Relaxed surfaces of SiTiTe (I4/mmm)

Miller indices refer to the conventional cell with roughly a = 3.5 Å, c = 18.7 Å. A slab's termination, or an adsorbate's site, needn't be the most stable one. Unless it was free, the lattice is the bulk crystal's, which may come from another functional.

A (001) slab (4 Si, 4 Te and 4 Ti atoms), relaxed in r2SCAN+rVV10:
12
Lattice="3.5269 0 0 0 3.5269 0 0 0 31.3132" pbc="T T F"
Te 0 0 7.327
Ti 1.763 1.763 8.704
Si 1.763 0 10.686
Si 0 1.763 10.686
Ti 1.763 1.763 12.667
Te 0 0 14.033
Te 1.763 1.763 17.28
Ti 0 0 18.646
Si 1.763 0 20.627
Si 0 1.763 20.627
Ti 0 0 22.609
Te 1.763 1.763 23.986
